Relaxed point defects in Sn2Pd (F-43m)

Each is one defect in a periodic cell, named by the atoms that it adds and removes. Nearby atoms may have rearranged, and its site needn't be the most stable one. Unless it was free, the lattice is the bulk crystal's, which may come from another functional.

One Pd vacancy (Pd31Sn64), relaxed in r2SCAN:
95
Lattice="0 12.9359 0 -12.9359 0 0 0 0 12.9359" pbc="T T T"
Pd -6.499 0.031 0.031
Pd -12.905 6.437 0.031
Pd -3.234 9.702 0.003
Sn -4.951 7.985 1.516
Sn -1.517 11.419 1.516
Sn -11.382 1.554 1.554
Sn -8.106 1.638 1.638
Sn -4.839 1.633 1.633
Sn -1.57 1.571 1.571
Sn -11.297 4.83 1.638
Sn -1.629 4.835 1.633
Sn -8.022 4.914 1.554
Sn -4.898 4.897 1.571
Sn -8.038 8.038 1.571
Sn -11.303 8.097 1.633
Sn -1.584 8.052 1.59
Sn -8.101 11.307 1.633
Sn -11.365 11.366 1.571
Sn -4.884 11.352 1.59
Pd -6.46 3.234 3.234
Pd -0.008 3.234 3.234
Pd -9.702 6.476 3.234
Pd -3.234 6.47 3.234
Pd -6.466 9.702 3.234
Pd -3.234 9.702 3.234
Pd -0.002 9.702 3.234
Pd -9.702 12.928 3.234
Pd -3.234 12.934 3.234
Sn -11.297 1.638 4.83
Sn -1.629 1.633 4.835
Sn -8.106 4.83 4.83
Sn -4.839 4.835 4.835
Sn -8.101 8.097 4.835
Sn -11.303 11.307 4.835
Sn -8.022 1.554 4.914
Sn -4.898 1.571 4.897
Sn -11.382 4.914 4.914
Sn -1.57 4.897 4.897
Sn -11.365 8.038 4.897
Sn -4.884 8.052 4.878
Sn -8.038 11.366 4.897
Sn -1.584 11.352 4.878
Sn -1.517 7.985 4.952
Sn -4.951 11.419 4.952
Pd -12.905 0.031 6.437
Pd -6.499 6.437 6.437
Pd -9.702 3.234 6.476
Pd -3.234 3.234 6.47
Pd -9.702 9.702 6.47
Pd -3.234 9.702 6.465
Sn -4.951 1.516 7.985
Sn -8.038 1.571 8.038
Sn -11.365 4.897 8.038
Sn -1.517 4.952 7.985
Sn -11.42 7.985 7.985
Sn -1.574 8.042 8.042
Sn -7.984 11.419 7.985
Sn -4.894 11.362 8.042
Sn -11.303 1.633 8.097
Sn -1.584 1.59 8.052
Sn -8.101 4.835 8.097
Sn -4.884 4.878 8.052
Sn -8.058 8.052 8.052
Sn -4.848 8.088 8.088
Sn -1.62 11.316 8.088
Sn -11.346 11.352 8.052
Pd -3.234 0.003 9.702
Pd -6.466 3.234 9.702
Pd -3.234 3.234 9.702
Pd -0.002 3.234 9.702
Pd -9.702 6.47 9.702
Pd -3.234 6.465 9.702
Pd -12.933 9.702 9.702
Pd -9.702 9.702 9.702
Pd -6.471 9.702 9.702
Pd -9.702 12.934 9.702
Sn -8.101 1.633 11.307
Sn -11.303 4.835 11.307
Sn -1.62 8.088 11.316
Sn -4.848 11.316 11.316
Sn -1.517 1.516 11.419
Sn -11.365 1.571 11.366
Sn -4.884 1.59 11.352
Sn -8.038 4.897 11.366
Sn -1.584 4.878 11.352
Sn -4.951 4.952 11.419
Sn -7.984 7.985 11.419
Sn -4.894 8.042 11.362
Sn -11.346 8.052 11.352
Sn -11.42 11.419 11.419
Sn -8.058 11.352 11.352
Sn -1.574 11.362 11.362
Pd -9.702 3.234 12.928
Pd -3.234 3.234 12.934
Pd -9.702 9.702 12.934
